Relaxed surfaces of Pb2B2Dy3Er3 (R-3m)

Miller indices refer to the conventional cell with roughly a = 7.1 Å, c = 17.3 Å. A slab's termination, or an adsorbate's site, needn't be the most stable one. Unless it was free, the lattice is the bulk crystal's, which may come from another functional.

A (01-12) slab (6 B, 9 Dy, 9 Er and 6 Pb atoms), relaxed in r2SCAN with the first 10 atoms held:
30
Lattice="7.0588 0 0 0 7.0588 0 0 0 27.8308" pbc="T T F"
B 3.547 0 12.686
Dy 1.765 1.765 12.674
Er 5.294 1.765 12.674
B 7.041 3.529 12.661
Dy 1.765 5.294 12.674
Er 5.294 5.294 12.674
Pb 0 0 15.169
Er 3.529 0 15.169
Dy 0 3.529 15.169
Pb 3.529 3.529 15.169
Dy 5.296 1.765 7.627
Dy 5.296 5.293 7.627
B 3.512 0 7.686
Er 1.763 1.765 7.694
B 0.017 3.529 7.709
Er 1.763 5.293 7.694
Dy 3.547 0 10.141
Pb 7.056 0 10.142
Pb 3.533 3.529 10.141
Er 7.041 3.529 10.14
B 3.511 0 17.707
Er 1.765 1.764 17.695
Dy 5.293 1.765 17.73
B 0.019 3.529 17.72
Er 1.765 5.295 17.695
Dy 5.293 5.294 17.73
Pb 0.021 0 19.896
Pb 3.503 3.529 19.897
Er 0.065 3.529 20.148
Dy 3.468 0 20.174

A (11-20) slab (6 B, 9 Dy, 9 Er and 6 Pb atoms), relaxed in r2SCAN:
30
Lattice="7.0588 0 0 -0.0001 9.9827 0 0 0 25.9282" pbc="T T F"
Dy 5.768 2.481 8.1
Er 5.785 7.5 8.153
B 3.689 2.484 9.29
Dy 3.425 4.994 9.314
B 3.713 7.498 9.307
Er 3.456 9.979 9.386
Pb 6.921 4.986 9.645
Pb 6.933 0.006 9.652
Er 1.629 2.5 11.086
Dy 1.621 7.482 11.076
Dy 5.115 2.51 11.293
Er 5.111 7.471 11.302
Dy 6.967 0 12.964
B 0.013 2.507 12.964
Pb 3.4 4.994 12.964
Er 6.974 4.991 12.964
B 7.036 7.475 12.964
Pb 3.41 9.979 12.964
Dy 5.115 2.51 14.635
Er 5.111 7.471 14.627
Er 1.629 2.5 14.842
Dy 1.621 7.482 14.852
Pb 6.933 0.006 16.276
Pb 6.921 4.986 16.283
Er 3.456 9.979 16.542
B 3.689 2.484 16.638
Dy 3.425 4.994 16.614
B 3.713 7.498 16.621
Dy 5.768 2.481 17.828
Er 5.785 7.5 17.775

A (10-14) slab (6 B, 9 Dy, 9 Er and 6 Pb atoms), relaxed in r2SCAN:
30
Lattice="7.0588 0 0 0 9.9827 0 0 0 25.9282" pbc="T T F"
Er 5.781 2.51 8.146
Dy 5.771 7.473 8.108
Dy 3.425 0 9.315
B 3.704 2.508 9.292
B 3.698 7.476 9.306
Er 3.456 4.993 9.386
Pb 6.921 9.979 9.644
Pb 6.933 4.995 9.652
Dy 1.624 2.491 11.087
Er 1.625 7.491 11.074
Dy 5.108 2.481 11.309
Er 5.119 7.503 11.286
B 7.054 7.499 12.943
Pb 3.399 0 12.964
Er 6.974 0 12.964
B 7.054 2.484 12.985
Pb 3.41 4.991 12.964
Dy 6.966 4.991 12.964
Er 5.119 2.48 14.642
Dy 5.108 7.502 14.619
Dy 1.624 7.491 14.841
Er 1.625 2.491 14.854
Pb 6.921 0.004 16.284
Pb 6.933 4.987 16.276
Er 3.456 4.99 16.542
Dy 3.425 0 16.613
B 3.698 2.506 16.622
B 3.704 7.475 16.636
Dy 5.771 2.51 17.82
Er 5.781 7.473 17.782

A (12-32) slab (10 B, 15 Dy, 15 Er and 10 Pb atoms), relaxed in r2SCAN with the first 14 atoms held:
50
Lattice="9.9827 0 0 -4.9913 11.1609 0 0 0 26.501" pbc="T T F"
Pb 0 2.232 12.134
Pb 4.991 2.232 12.134
Er -2.496 7.813 12.134
Dy 2.496 7.813 12.134
B 2.508 5.564 13.245
Dy 2.496 0 13.25
Er 7.487 0 13.25
Dy 0 5.58 13.25
Er 4.991 5.58 13.25
B 7.475 5.597 13.256
Er 2.496 3.348 14.367
Dy 7.487 3.348 14.367
Pb 0 8.929 14.367
Pb 4.991 8.929 14.367
Pb 4.992 11.072 8.125
Er 0.005 3.254 8.658
Dy 4.993 3.69 8.704
B 2.522 3.335 8.825
B 7.467 3.312 8.818
Er -2.771 8.764 8.909
Dy 2.758 8.79 8.873
Dy 2.512 1.151 9.851
Er 7.496 1.157 9.887
Pb 4.987 6.741 10.142
Pb -0.001 6.819 10.065
Er 2.428 4.613 10.871
Dy 7.558 4.627 10.856
B -2.471 10.008 10.974
Er 0 9.964 11.033
B 2.472 10.037 10.977
Dy 4.99 10.063 11.12
Er -0.002 1.084 15.356
Er -2.558 6.793 15.414
Dy 2.561 6.765 15.431
B 2.486 1.119 15.549
Dy 4.99 1.105 15.54
B 7.496 1.09 15.55
Pb 0.003 4.483 16.546
Pb 4.983 4.409 16.631
Er 2.558 10.04 16.707
Dy -2.546 10.057 16.74
Er 0.001 7.77 17.575
Dy 7.751 2.131 17.705
Er 2.201 2.159 17.67
B -2.475 7.596 17.738
B 2.48 7.609 17.768
Dy 4.997 7.974 17.862
Pb -0.003 0.041 18.462
Dy 2.5 5.437 18.528
Er 7.483 5.431 18.459
